Relaxed structures from a DFT study of N at the Σ5 (001) twist grain boundary in fcc Ir

They can include metastable forms and reference structures, such as a clean host or a free molecule. Learned potentials proposed many of the starting structures, and made any amorphous part.

A periodic cell (Ir140N), relaxed in r2SCAN with the first 20 atoms held:
141
Lattice="6.0794 6.0794 0 -6.0794 6.0794 0 -1.2228 -2.4329 27.4378" pbc="T T T"
Ir -0.001 0.001 0.864
Ir -0.001 6.08 0.864
Ir -1.23 2.445 1.172
Ir 1.23 3.635 1.172
Ir -2.444 4.85 1.172
Ir 3.635 4.849 1.172
Ir -3.634 7.31 1.171
Ir 2.445 7.31 1.171
Ir -1.23 8.524 1.172
Ir 1.23 9.714 1.172
Ir -1.815 -0.624 26.271
Ir -0.621 1.839 26.271
Ir -3.026 3.052 26.274
Ir 3.053 3.052 26.274
Ir -5.492 4.243 26.271
Ir 0.587 4.243 26.271
Ir -1.815 5.455 26.271
Ir -0.621 7.919 26.271
Ir -4.259 6.686 26.572
Ir 1.82 6.686 26.572
Ir 0.621 1.813 2.994
Ir -3.026 3.044 3.034
Ir 3.054 3.043 3.034
Ir -0.588 4.274 2.994
Ir -4.251 5.476 2.997
Ir 1.827 5.477 2.995
Ir -1.794 6.69 2.994
Ir 4.286 6.689 2.995
Ir 0.62 7.894 2.995
Ir -0.59 10.351 2.994
Ir 0.032 0.008 4.928
Ir -1.175 2.443 4.926
Ir 1.235 3.654 4.928
Ir -2.404 4.883 4.927
Ir 3.676 4.884 4.927
Ir 0.029 6.087 4.929
Ir -3.612 7.293 4.928
Ir 2.465 7.29 4.929
Ir -1.174 8.522 4.93
Ir 1.235 9.731 4.932
Ir 0.669 1.84 6.839
Ir -2.994 3.053 6.846
Ir 3.085 3.054 6.847
Ir -0.577 4.271 6.848
Ir -4.214 5.471 6.843
Ir -1.777 6.713 6.848
Ir 4.305 6.706 6.843
Ir 0.664 7.907 6.843
Ir -0.578 10.348 6.845
Ir 1.861 5.465 6.851
Ir 0.064 0.035 8.743
Ir -1.156 2.442 8.756
Ir -4.81 3.662 8.755
Ir 1.261 3.652 8.772
Ir -2.376 4.888 8.767
Ir 3.702 4.885 8.774
Ir 0.059 6.093 8.767
Ir -3.587 7.306 8.768
Ir 2.5 7.293 8.754
Ir -1.147 8.527 8.772
Ir -1.748 0.621 10.705
Ir 0.664 1.827 10.707
Ir 3.102 3.045 10.675
Ir -2.955 3.055 10.659
Ir -0.544 4.278 10.705
Ir -4.184 5.5 10.676
Ir 1.869 5.485 10.709
Ir -1.735 6.696 10.702
Ir 0.715 7.91 10.656
Ir -0.516 10.411 10.658
Ir -0.973 8.654 12.44
Ir -4.739 3.681 12.519
Ir 1.285 3.655 12.534
Ir -2.365 4.854 12.541
Ir 3.692 4.864 12.521
Ir -1.163 2.458 12.55
Ir -3.664 7.221 12.584
Ir 2.515 7.327 12.556
Ir 0.107 6.056 12.82
Ir 0.016 -0.003 12.873
N -2.236 8.018 13.69
Ir -3.089 3.013 14.582
Ir 2.816 3.134 14.782
Ir -0.68 1.785 14.918
Ir -5.558 4.226 14.87
Ir 0.485 4.263 14.883
Ir -1.909 5.416 14.937
Ir 4.202 5.478 14.896
Ir -4.392 6.621 14.932
Ir 1.744 6.672 14.885
Ir -0.659 7.77 14.872
Ir -2.508 1.208 16.747
Ir -1.3 3.619 16.746
Ir -3.726 4.818 16.742
Ir 1.15 8.485 16.731
Ir -1.291 9.707 16.735
Ir -0.083 -0.029 16.785
Ir 1.144 2.417 16.762
Ir 2.348 4.863 16.756
Ir -0.072 6.061 16.789
Ir -2.518 7.272 16.77
Ir -0.665 1.814 18.68
Ir -3.095 3.022 18.68
Ir 2.976 3.026 18.67
Ir -5.529 4.224 18.671
Ir 0.549 4.233 18.682
Ir -1.896 5.457 18.675
Ir 4.177 5.458 18.673
Ir -4.313 6.666 18.687
Ir 1.768 6.687 18.697
Ir -0.665 7.901 18.671
Ir -0.045 -0.023 20.601
Ir -2.474 1.207 20.599
Ir -4.919 2.417 20.602
Ir 1.164 2.409 20.598
Ir -1.264 3.64 20.589
Ir -3.693 4.853 20.595
Ir 2.383 4.852 20.598
Ir -0.047 6.062 20.602
Ir -2.471 7.294 20.594
Ir -1.267 9.724 20.588
Ir -1.856 -0.606 22.516
Ir -0.643 1.804 22.515
Ir -3.083 3.036 22.51
Ir 2.995 3.035 22.507
Ir -5.493 4.244 22.513
Ir 0.585 4.241 22.512
Ir -1.856 5.475 22.514
Ir -4.287 6.679 22.52
Ir 1.791 6.68 22.519
Ir -0.645 7.887 22.515
Ir -4.879 2.417 24.447
Ir 1.201 2.418 24.446
Ir -1.235 3.642 24.405
Ir -3.666 4.869 24.446
Ir 2.414 4.868 24.447
Ir -0.007 6.077 24.449
Ir -2.465 7.291 24.449
Ir -1.235 9.721 24.406
Ir -0.007 -0.002 24.451
Ir -2.466 1.21 24.45

A periodic cell (Ir140N), relaxed in r2SCAN with the first 20 atoms held:
141
Lattice="6.0794 6.0794 0 -6.0794 6.0794 0 -1.2228 -2.4329 27.4378" pbc="T T T"
Ir -0.001 0.001 0.864
Ir -0.001 6.08 0.864
Ir -1.23 2.445 1.172
Ir 1.23 3.635 1.172
Ir -2.444 4.85 1.172
Ir 3.635 4.849 1.172
Ir -3.634 7.31 1.171
Ir 2.445 7.31 1.171
Ir -1.23 8.524 1.172
Ir 1.23 9.714 1.172
Ir -1.815 -0.624 26.271
Ir -0.621 1.839 26.271
Ir -3.026 3.052 26.274
Ir 3.053 3.052 26.274
Ir -5.492 4.243 26.271
Ir 0.587 4.243 26.271
Ir -1.815 5.455 26.271
Ir -0.621 7.919 26.271
Ir -4.259 6.686 26.572
Ir 1.82 6.686 26.572
Ir 0.59 1.805 2.994
Ir -3.054 3.037 3.033
Ir 3.027 3.036 3.034
Ir -0.618 4.266 2.994
Ir -4.283 5.47 2.994
Ir 1.797 5.471 2.995
Ir -1.826 6.683 2.997
Ir 4.254 6.682 2.995
Ir 0.591 7.886 2.994
Ir -0.618 10.344 2.995
Ir -0.026 -0.006 4.929
Ir -1.233 2.427 4.928
Ir 1.177 3.638 4.926
Ir -2.465 4.866 4.927
Ir 3.617 4.87 4.928
Ir -0.03 6.073 4.928
Ir -3.674 7.277 4.928
Ir 2.406 7.276 4.927
Ir -1.233 8.509 4.932
Ir 1.177 9.717 4.93
Ir 0.58 1.81 6.847
Ir -3.083 3.026 6.846
Ir 2.997 3.028 6.846
Ir -0.667 4.241 6.839
Ir -4.3 5.447 6.849
Ir 1.777 5.454 6.843
Ir -1.863 6.689 6.842
Ir 4.221 6.695 6.85
Ir 0.581 7.891 6.844
Ir -0.662 10.332 6.843
Ir -0.061 6.046 8.742
Ir -0.057 -0.013 8.767
Ir -1.258 2.428 8.772
Ir 1.158 3.638 8.756
Ir -2.49 4.854 8.768
Ir 3.581 4.867 8.754
Ir -3.702 7.272 8.766
Ir 2.38 7.275 8.774
Ir -1.267 8.498 8.755
Ir 1.151 9.712 8.772
Ir -1.866 0.596 10.709
Ir 0.547 1.805 10.705
Ir -3.098 3.036 10.675
Ir 2.959 3.026 10.658
Ir -0.661 4.255 10.707
Ir -4.342 5.465 10.701
Ir 1.751 5.461 10.705
Ir -1.894 6.66 10.674
Ir 0.518 7.829 10.658
Ir -0.713 10.331 10.654
Ir -5.104 3.508 12.437
Ir -1.279 2.427 12.536
Ir 1.169 3.624 12.55
Ir -3.71 7.306 12.539
Ir 2.391 7.297 12.521
Ir -1.335 8.479 12.518
Ir 3.57 4.833 12.555
Ir -2.412 4.939 12.584
Ir -0.098 0.025 12.825
Ir -0.008 6.08 12.877
N -3.845 4.145 13.689
Ir 3.08 3.068 14.579
Ir -2.825 2.946 14.783
Ir -0.498 1.815 14.888
Ir 0.668 4.292 14.918
Ir -5.429 4.384 14.87
Ir -1.696 5.538 14.935
Ir 4.327 5.487 14.887
Ir -4.182 6.744 14.932
Ir 1.869 6.681 14.894
Ir -0.534 7.932 14.872
Ir 1.293 2.457 16.749
Ir 2.496 4.869 16.747
Ir -2.367 7.339 16.742
Ir 1.284 8.529 16.739
Ir -1.156 9.752 16.727
Ir 0.066 0.02 16.789
Ir -2.361 1.213 16.756
Ir -1.151 3.66 16.76
Ir -3.573 4.885 16.769
Ir 0.077 6.111 16.785
Ir -1.776 -0.609 18.69
Ir -0.557 1.844 18.682
Ir -2.987 3.052 18.671
Ir 3.084 3.056 18.681
Ir -5.423 4.256 18.671
Ir 0.657 4.263 18.681
Ir -1.776 5.493 18.68
Ir -4.194 6.7 18.682
Ir 1.893 6.7 18.68
Ir -0.559 7.933 18.671
Ir 0.041 0.002 20.602
Ir -2.385 1.236 20.598
Ir -4.829 2.432 20.596
Ir 1.249 2.436 20.595
Ir -1.18 3.668 20.591
Ir -3.611 4.873 20.595
Ir 2.473 4.881 20.6
Ir 0.039 6.085 20.601
Ir -2.388 7.314 20.595
Ir -1.176 9.739 20.595
Ir -1.795 -0.589 22.515
Ir -0.582 1.823 22.512
Ir -3.024 3.05 22.506
Ir 3.053 3.05 22.508
Ir -5.434 4.258 22.515
Ir 0.644 4.262 22.515
Ir -1.797 5.49 22.516
Ir -4.23 6.694 22.519
Ir 1.85 6.696 22.52
Ir -0.585 7.901 22.514
Ir -2.433 1.22 24.449
Ir -4.851 2.425 24.448
Ir 1.229 2.426 24.446
Ir -1.209 3.649 24.406
Ir -3.637 4.877 24.445
Ir 2.442 4.879 24.447
Ir -2.433 7.299 24.448
Ir -1.207 9.728 24.406
Ir 0.025 0.005 24.451
Ir 0.024 6.085 24.453

A periodic cell (Ir140N), relaxed in r2SCAN with the first 20 atoms held:
141
Lattice="6.0794 6.0794 0 -6.0794 6.0794 0 -1.2228 -2.4329 27.4378" pbc="T T T"
Ir -0.001 0.001 0.864
Ir -0.001 6.08 0.864
Ir -1.23 2.445 1.172
Ir 1.23 3.635 1.172
Ir -2.444 4.85 1.172
Ir 3.635 4.849 1.172
Ir -3.634 7.31 1.171
Ir 2.445 7.31 1.171
Ir -1.23 8.524 1.172
Ir 1.23 9.714 1.172
Ir -1.815 -0.624 26.271
Ir -0.621 1.839 26.271
Ir -3.026 3.052 26.274
Ir 3.053 3.052 26.274
Ir -5.492 4.243 26.271
Ir 0.587 4.243 26.271
Ir -1.815 5.455 26.271
Ir -0.621 7.919 26.271
Ir -4.259 6.686 26.572
Ir 1.82 6.686 26.572
Ir 0.608 1.795 2.994
Ir -3.036 3.027 3.033
Ir 3.043 3.027 3.034
Ir -0.601 4.254 2.994
Ir -4.265 5.46 2.995
Ir 1.816 5.46 2.997
Ir -1.806 6.671 2.995
Ir 4.272 6.671 2.995
Ir 0.61 7.874 2.993
Ir -0.602 10.333 2.997
Ir 0.007 -0.03 4.928
Ir -1.197 2.406 4.928
Ir 1.209 3.618 4.929
Ir -2.427 4.847 4.927
Ir 3.65 4.846 4.932
Ir 0.006 6.053 4.929
Ir -3.638 7.256 4.926
Ir 2.442 7.256 4.93
Ir -1.197 8.486 4.928
Ir 1.213 9.694 4.927
Ir 0.625 1.777 6.842
Ir -3.026 2.998 6.846
Ir 3.051 2.997 6.845
Ir -4.242 5.413 6.84
Ir 1.825 5.418 6.843
Ir -1.81 6.66 6.847
Ir 4.268 6.66 6.844
Ir 0.633 7.86 6.848
Ir -0.61 10.296 6.842
Ir -0.617 4.221 6.852
Ir 0.033 -0.061 8.743
Ir -1.196 2.379 8.775
Ir 1.212 3.581 8.753
Ir -2.429 4.822 8.772
Ir 3.66 4.813 8.755
Ir 0.012 6.023 8.766
Ir -3.639 7.237 8.756
Ir 2.446 7.23 8.771
Ir -1.194 8.458 8.767
Ir 1.225 9.669 8.769
Ir -1.751 0.52 10.656
Ir 0.618 1.75 10.708
Ir -3.037 2.981 10.675
Ir 3.052 2.958 10.657
Ir -0.598 4.215 10.709
Ir -4.255 5.419 10.707
Ir 1.827 5.368 10.653
Ir -1.807 6.626 10.704
Ir 0.614 7.817 10.703
Ir -0.582 10.267 10.675
Ir 2.573 7.055 12.437
Ir -1.214 2.39 12.521
Ir 3.678 4.742 12.52
Ir -2.428 4.797 12.537
Ir -1.227 8.445 12.54
Ir 1.246 3.572 12.552
Ir -4.943 3.67 12.582
Ir -3.62 7.249 12.553
Ir -0.021 5.976 12.821
Ir -0.001 -0.012 12.877
N 1.928 8.315 13.683
Ir 3.009 3.084 14.573
Ir -2.953 3.249 14.783
Ir -0.606 1.873 14.899
Ir 0.588 4.327 14.888
Ir -5.545 4.384 14.937
Ir -1.82 5.583 14.887
Ir 4.224 5.552 14.869
Ir -4.297 6.749 14.914
Ir 1.691 6.736 14.87
Ir -0.671 7.979 14.939
Ir -2.456 1.282 16.74
Ir 1.21 2.499 16.744
Ir 2.4 4.928 16.73
Ir -1.268 9.796 16.737
Ir -0.035 0.08 16.785
Ir -1.221 3.721 16.753
Ir -3.666 4.93 16.763
Ir -0.021 6.149 16.786
Ir -2.465 7.367 16.752
Ir 1.194 8.589 16.767
Ir -1.859 -0.557 18.671
Ir -0.625 1.894 18.674
Ir -3.058 3.095 18.671
Ir 3.018 3.086 18.68
Ir -5.495 4.306 18.681
Ir 0.606 4.304 18.689
Ir -1.85 5.526 18.681
Ir -4.268 6.736 18.687
Ir 1.82 6.736 18.678
Ir -0.626 7.966 18.675
Ir -0.017 0.032 20.602
Ir -2.439 1.269 20.595
Ir -4.884 2.461 20.594
Ir 1.188 2.465 20.6
Ir -1.234 3.698 20.59
Ir -3.664 4.902 20.598
Ir 2.422 4.907 20.601
Ir -0.011 6.114 20.601
Ir -2.444 7.345 20.596
Ir -1.231 9.773 20.588
Ir -1.834 -0.571 22.514
Ir -0.623 1.841 22.516
Ir -3.062 3.072 22.507
Ir 3.017 3.07 22.509
Ir -5.472 4.278 22.515
Ir 0.608 4.281 22.514
Ir -1.835 5.512 22.513
Ir -4.269 6.714 22.518
Ir 1.816 6.716 22.519
Ir -0.623 7.921 22.514
Ir -4.868 2.437 24.445
Ir 1.211 2.437 24.445
Ir -1.226 3.659 24.407
Ir -3.655 4.888 24.445
Ir 2.425 4.889 24.447
Ir 0.004 6.093 24.45
Ir -2.455 7.308 24.448
Ir -1.224 9.738 24.407
Ir 0.005 0.014 24.452
Ir -2.453 1.228 24.45

A periodic cell (Ir140N), relaxed in r2SCAN with the first 20 atoms held:
141
Lattice="6.0794 6.0794 0 -6.0794 6.0794 0 -1.2228 -2.4329 27.4378" pbc="T T T"
Ir -0.001 0.001 0.864
Ir -0.001 6.08 0.864
Ir -1.23 2.445 1.172
Ir 1.23 3.635 1.172
Ir -2.444 4.85 1.172
Ir 3.635 4.849 1.172
Ir -3.634 7.31 1.171
Ir 2.445 7.31 1.171
Ir -1.23 8.524 1.172
Ir 1.23 9.714 1.172
Ir -1.815 -0.624 26.271
Ir -0.621 1.839 26.271
Ir -3.026 3.052 26.274
Ir 3.053 3.052 26.274
Ir -5.492 4.243 26.271
Ir 0.587 4.243 26.271
Ir -1.815 5.455 26.271
Ir -0.621 7.919 26.271
Ir -4.259 6.686 26.572
Ir 1.82 6.686 26.572
Ir 0.592 1.814 2.995
Ir -3.053 3.044 3.033
Ir 3.027 3.044 3.034
Ir -0.619 4.273 2.994
Ir -4.284 5.478 2.993
Ir 1.796 5.478 2.995
Ir -1.826 6.689 2.997
Ir 4.253 6.689 2.998
Ir 0.592 7.894 2.995
Ir -0.62 10.353 2.993
Ir -0.031 0.008 4.931
Ir -1.231 2.443 4.928
Ir 1.176 3.652 4.928
Ir -2.464 4.883 4.928
Ir 3.614 4.884 4.929
Ir -0.028 6.087 4.929
Ir -3.675 7.29 4.928
Ir 2.406 7.295 4.928
Ir -1.234 8.522 4.929
Ir 1.175 9.734 4.926
Ir 0.582 1.831 6.847
Ir 2.996 3.05 6.847
Ir -3.081 3.055 6.847
Ir -0.664 4.269 6.847
Ir -4.304 5.467 6.846
Ir 1.778 5.471 6.847
Ir -1.866 6.708 6.84
Ir 4.217 6.715 6.844
Ir 0.579 7.918 6.841
Ir -0.668 10.349 6.845
Ir -0.058 0.013 8.763
Ir -1.268 2.452 8.761
Ir 1.148 3.662 8.765
Ir -2.485 4.895 8.77
Ir 3.592 4.886 8.76
Ir -0.049 6.096 8.754
Ir -3.7 7.294 8.77
Ir 2.379 7.303 8.761
Ir -1.266 8.51 8.752
Ir 1.141 9.74 8.767
Ir -1.891 0.62 10.678
Ir 0.525 1.844 10.672
Ir -3.12 3.071 10.658
Ir 2.971 3.058 10.656
Ir -0.678 4.305 10.7
Ir -4.328 5.492 10.701
Ir 1.744 5.499 10.69
Ir -1.889 6.711 10.712
Ir 0.535 7.906 10.697
Ir -0.684 10.336 10.685
Ir -1.346 2.501 12.504
Ir -4.915 3.64 12.543
Ir 1.135 3.704 12.503
Ir 2.371 7.332 12.523
Ir -2.517 4.892 12.573
Ir 3.531 4.856 12.554
Ir -3.698 7.424 12.569
Ir -1.289 8.526 12.553
Ir -0.215 -0.095 12.662
Ir -0.041 6.105 12.868
N 0.801 1.109 13.756
Ir -3.034 3.042 14.568
Ir 3.136 3.062 14.622
Ir -0.636 1.899 14.858
Ir -5.433 4.256 14.919
Ir 0.67 4.266 14.901
Ir -1.703 5.438 14.921
Ir 4.319 5.467 14.902
Ir 1.864 6.664 14.886
Ir -0.538 7.873 14.89
Ir -4.015 6.546 14.999
Ir -2.382 1.21 16.735
Ir 1.299 2.422 16.736
Ir 2.486 4.847 16.737
Ir 1.288 8.498 16.734
Ir -1.177 9.715 16.729
Ir 0.057 -0.004 16.768
Ir -1.149 3.621 16.764
Ir -3.566 4.794 16.787
Ir 0.079 6.067 16.787
Ir -2.331 7.284 16.79
Ir -1.785 -0.612 18.669
Ir -0.552 1.811 18.672
Ir -2.982 3.004 18.692
Ir 3.092 3.027 18.667
Ir -5.422 4.234 18.667
Ir 0.66 4.233 18.675
Ir -1.776 5.458 18.688
Ir -4.195 6.671 18.677
Ir 1.877 6.676 18.692
Ir -0.544 7.904 18.687
Ir 0.04 -0.022 20.602
Ir -2.385 1.207 20.602
Ir -4.828 2.42 20.6
Ir 1.248 2.412 20.594
Ir -1.177 3.641 20.593
Ir -3.608 4.853 20.598
Ir 2.472 4.851 20.595
Ir 0.042 6.059 20.603
Ir -2.391 7.298 20.599
Ir -1.183 9.727 20.583
Ir -1.795 -0.606 22.516
Ir -0.583 1.804 22.516
Ir -3.024 3.035 22.51
Ir 3.052 3.036 22.509
Ir -5.436 4.243 22.515
Ir 0.644 4.244 22.515
Ir -1.795 5.477 22.512
Ir -4.229 6.679 22.517
Ir 1.85 6.681 22.52
Ir -0.586 7.888 22.514
Ir -2.434 1.212 24.449
Ir -4.851 2.418 24.446
Ir 1.23 2.417 24.447
Ir -1.207 3.643 24.406
Ir -3.637 4.87 24.446
Ir 2.443 4.869 24.445
Ir -2.434 7.291 24.447
Ir -1.208 9.722 24.407
Ir 0.025 -0.002 24.453
Ir 0.025 6.077 24.452

A periodic cell (Ir140N), relaxed in r2SCAN with the first 20 atoms held:
141
Lattice="6.0794 6.0794 0 -6.0794 6.0794 0 -1.2228 -2.4329 27.4378" pbc="T T T"
Ir -0.001 0.001 0.864
Ir -0.001 6.08 0.864
Ir -1.23 2.445 1.172
Ir 1.23 3.635 1.172
Ir -2.444 4.85 1.172
Ir 3.635 4.849 1.172
Ir -3.634 7.31 1.171
Ir 2.445 7.31 1.171
Ir -1.23 8.524 1.172
Ir 1.23 9.714 1.172
Ir -1.815 -0.624 26.271
Ir -0.621 1.839 26.271
Ir -3.026 3.052 26.274
Ir 3.053 3.052 26.274
Ir -5.492 4.243 26.271
Ir 0.587 4.243 26.271
Ir -1.815 5.455 26.271
Ir -0.621 7.919 26.271
Ir -4.259 6.686 26.572
Ir 1.82 6.686 26.572
Ir 0.604 1.825 2.993
Ir -3.042 3.052 3.034
Ir 3.037 3.053 3.034
Ir -0.605 4.284 2.994
Ir -4.271 5.488 2.995
Ir 1.811 5.488 2.995
Ir -1.812 6.699 2.995
Ir 4.266 6.699 2.996
Ir 0.604 7.904 2.996
Ir -0.607 10.364 2.993
Ir -0.003 0.027 4.929
Ir -1.206 2.462 4.928
Ir 1.2 3.674 4.928
Ir -2.438 4.903 4.926
Ir 3.64 4.903 4.929
Ir -0.004 6.11 4.928
Ir -3.649 7.312 4.927
Ir 2.433 7.313 4.932
Ir -1.21 8.545 4.927
Ir 1.2 9.754 4.928
Ir -3.048 3.083 6.845
Ir 3.03 3.081 6.846
Ir -0.622 4.302 6.843
Ir -4.266 5.5 6.847
Ir 1.815 5.499 6.844
Ir -1.834 6.746 6.839
Ir 4.257 6.74 6.842
Ir 0.614 7.942 6.842
Ir -0.629 10.379 6.848
Ir 0.621 1.859 6.851
Ir -0.029 6.14 8.742
Ir -0.007 0.056 8.766
Ir -1.207 2.498 8.753
Ir 1.2 3.699 8.775
Ir -2.437 4.921 8.756
Ir 3.638 4.928 8.771
Ir -3.647 7.336 8.773
Ir 2.424 7.346 8.754
Ir -1.22 8.569 8.768
Ir 1.198 9.78 8.766
Ir -1.824 0.713 10.653
Ir 0.602 1.865 10.71
Ir -3.047 3.12 10.657
Ir 3.041 3.097 10.674
Ir -0.612 4.33 10.708
Ir -4.269 5.532 10.704
Ir 1.756 5.559 10.656
Ir -1.82 6.74 10.706
Ir 0.587 7.971 10.674
Ir -0.609 10.422 10.702
Ir 3.514 5.103 12.434
Ir -4.846 3.715 12.54
Ir 1.223 3.69 12.522
Ir -3.645 7.36 12.538
Ir 2.407 7.415 12.521
Ir -1.239 2.508 12.553
Ir -2.453 4.909 12.551
Ir -1.129 8.487 12.581
Ir 0.028 0.099 12.823
Ir 0.011 6.09 12.877
N 4.151 3.839 13.682
Ir -3.023 2.995 14.571
Ir 2.939 2.836 14.78
Ir -0.604 1.75 14.891
Ir -5.423 4.179 14.938
Ir 0.588 4.206 14.896
Ir -1.797 5.411 14.917
Ir 4.373 5.421 14.872
Ir -4.272 6.579 14.886
Ir 1.842 6.609 14.868
Ir -0.552 7.775 14.94
Ir -2.416 1.15 16.729
Ir -1.222 3.579 16.741
Ir 2.438 4.796 16.741
Ir 1.255 8.441 16.741
Ir 0.01 -0.065 16.786
Ir 1.21 2.357 16.755
Ir -3.632 4.791 16.751
Ir 0.023 6.002 16.784
Ir -2.429 7.228 16.762
Ir -1.205 9.648 16.766
Ir -0.618 1.774 18.689
Ir -3.033 2.992 18.68
Ir 3.043 2.984 18.671
Ir -5.465 4.191 18.675
Ir 0.614 4.184 18.674
Ir -1.826 5.423 18.68
Ir 4.246 5.422 18.671
Ir -4.243 6.633 18.687
Ir 1.845 6.637 18.678
Ir -0.595 7.851 18.681
Ir 0.003 -0.05 20.601
Ir -2.428 1.182 20.601
Ir -4.867 2.384 20.595
Ir 1.213 2.38 20.597
Ir -1.207 3.612 20.593
Ir -3.641 4.823 20.596
Ir 2.434 4.82 20.596
Ir 0.009 6.032 20.603
Ir -2.42 7.265 20.597
Ir -1.215 9.695 20.587
Ir -1.823 -0.626 22.514
Ir -0.61 1.785 22.516
Ir -3.05 3.016 22.509
Ir 3.03 3.013 22.507
Ir -5.459 4.224 22.514
Ir 0.622 4.223 22.516
Ir -1.818 5.456 22.514
Ir -4.252 6.658 22.517
Ir 1.826 6.66 22.518
Ir -0.608 7.868 22.516
Ir -2.447 1.201 24.448
Ir -4.862 2.406 24.449
Ir 1.219 2.406 24.449
Ir -1.217 3.633 24.405
Ir -3.648 4.858 24.443
Ir 2.431 4.859 24.445
Ir -2.448 7.281 24.448
Ir -1.219 9.712 24.405
Ir 0.011 -0.011 24.451
Ir 0.011 6.068 24.453

A periodic cell (Ir140N), relaxed in r2SCAN with the first 20 atoms held:
141
Lattice="6.0794 6.0794 0 -6.0794 6.0794 0 -1.2228 -2.4329 27.4378" pbc="T T T"
Ir -0.001 0.001 0.864
Ir -0.001 6.08 0.864
Ir -1.23 2.445 1.172
Ir 1.23 3.635 1.172
Ir -2.444 4.85 1.172
Ir 3.635 4.849 1.172
Ir -3.634 7.31 1.171
Ir 2.445 7.31 1.171
Ir -1.23 8.524 1.172
Ir 1.23 9.714 1.172
Ir -1.815 -0.624 26.271
Ir -0.621 1.839 26.271
Ir -3.026 3.052 26.274
Ir 3.053 3.052 26.274
Ir -5.492 4.243 26.271
Ir 0.587 4.243 26.271
Ir -1.815 5.455 26.271
Ir -0.621 7.919 26.271
Ir -4.259 6.686 26.572
Ir 1.82 6.686 26.572
Ir 0.602 1.794 2.994
Ir -3.042 3.028 3.032
Ir 3.037 3.027 3.034
Ir -0.607 4.254 2.997
Ir -4.27 5.46 2.994
Ir 1.808 5.459 2.994
Ir -1.813 6.672 2.997
Ir 4.266 6.672 2.996
Ir 0.603 7.874 2.992
Ir -0.607 10.334 2.997
Ir -0.005 -0.027 4.929
Ir -1.213 2.407 4.928
Ir 1.197 3.614 4.93
Ir -2.442 4.848 4.927
Ir 3.64 4.846 4.928
Ir -0.005 6.05 4.931
Ir -3.65 7.257 4.928
Ir 2.428 7.256 4.926
Ir -1.208 8.484 4.928
Ir 1.199 9.696 4.928
Ir 0.613 1.78 6.846
Ir -3.052 2.999 6.847
Ir 3.033 2.997 6.847
Ir -0.634 4.218 6.844
Ir -4.265 5.416 6.848
Ir 1.812 5.413 6.844
Ir -1.828 6.662 6.846
Ir 4.244 6.659 6.841
Ir 0.617 7.856 6.846
Ir -0.626 10.294 6.841
Ir -0.013 -0.047 8.753
Ir -1.219 2.381 8.762
Ir 1.198 3.593 8.76
Ir -2.449 4.813 8.761
Ir 3.652 4.814 8.752
Ir -0.009 6.023 8.764
Ir -3.659 7.229 8.766
Ir 2.421 7.222 8.768
Ir -1.212 8.46 8.77
Ir 1.188 9.676 8.769
Ir -1.822 0.537 10.695
Ir 0.583 1.746 10.691
Ir -3.065 2.96 10.658
Ir 3.027 2.971 10.656
Ir -0.615 4.191 10.681
Ir -4.299 5.402 10.698
Ir 1.827 5.397 10.685
Ir -1.838 6.606 10.672
Ir 0.592 7.832 10.702
Ir -0.629 10.273 10.712
Ir -1.245 2.369 12.524
Ir -2.496 4.735 12.504
Ir -3.699 7.215 12.503
Ir 2.449 7.246 12.544
Ir 1.229 3.534 12.554
Ir -4.888 3.569 12.57
Ir 3.634 4.789 12.554
Ir -1.337 8.461 12.568
Ir 0.106 5.869 12.669
Ir -0.021 -0.046 12.868
N -1.112 6.879 13.755
Ir -3.046 3.051 14.565
Ir 3.013 3.142 14.622
Ir -0.591 1.871 14.895
Ir 0.606 4.318 14.906
Ir -5.444 4.375 14.922
Ir -1.907 5.45 14.86
Ir 4.282 5.549 14.886
Ir 1.814 6.73 14.914
Ir -4.274 6.755 14.897
Ir -0.477 8.143 15.006
Ir -2.428 1.286 16.735
Ir 1.232 2.491 16.736
Ir -1.221 3.702 16.731
Ir 2.433 4.911 16.734
Ir -2.431 7.379 16.74
Ir 0.009 0.082 16.785
Ir -3.63 4.935 16.768
Ir -0.001 6.139 16.767
Ir 1.285 8.597 16.782
Ir -1.215 9.833 16.784
Ir -1.832 -0.541 18.688
Ir -0.603 1.881 18.685
Ir -3.013 3.1 18.691
Ir 3.045 3.097 18.667
Ir -5.463 4.309 18.687
Ir 0.607 4.297 18.67
Ir -1.819 5.531 18.673
Ir -4.239 6.739 18.682
Ir 1.838 6.74 18.674
Ir -0.598 7.967 18.669
Ir 0.008 0.036 20.603
Ir -2.428 1.269 20.599
Ir -4.865 2.464 20.598
Ir 1.217 2.465 20.594
Ir -1.205 3.699 20.596
Ir -3.638 4.906 20.6
Ir 2.434 4.902 20.591
Ir 0.01 6.114 20.602
Ir -2.42 7.346 20.593
Ir -1.216 9.773 20.592
Ir -1.82 -0.57 22.514
Ir -0.608 1.842 22.515
Ir -3.049 3.073 22.511
Ir 3.03 3.07 22.509
Ir -5.459 4.283 22.511
Ir 0.622 4.282 22.515
Ir -1.817 5.512 22.516
Ir -4.251 6.716 22.519
Ir 1.828 6.716 22.519
Ir -0.607 7.922 22.511
Ir -2.447 1.228 24.448
Ir -4.863 2.438 24.445
Ir 1.218 2.438 24.445
Ir -1.219 3.66 24.407
Ir -3.648 4.889 24.447
Ir 2.431 4.889 24.448
Ir -2.445 7.309 24.448
Ir -1.217 9.739 24.405
Ir 0.013 0.015 24.451
Ir 0.013 6.095 24.452
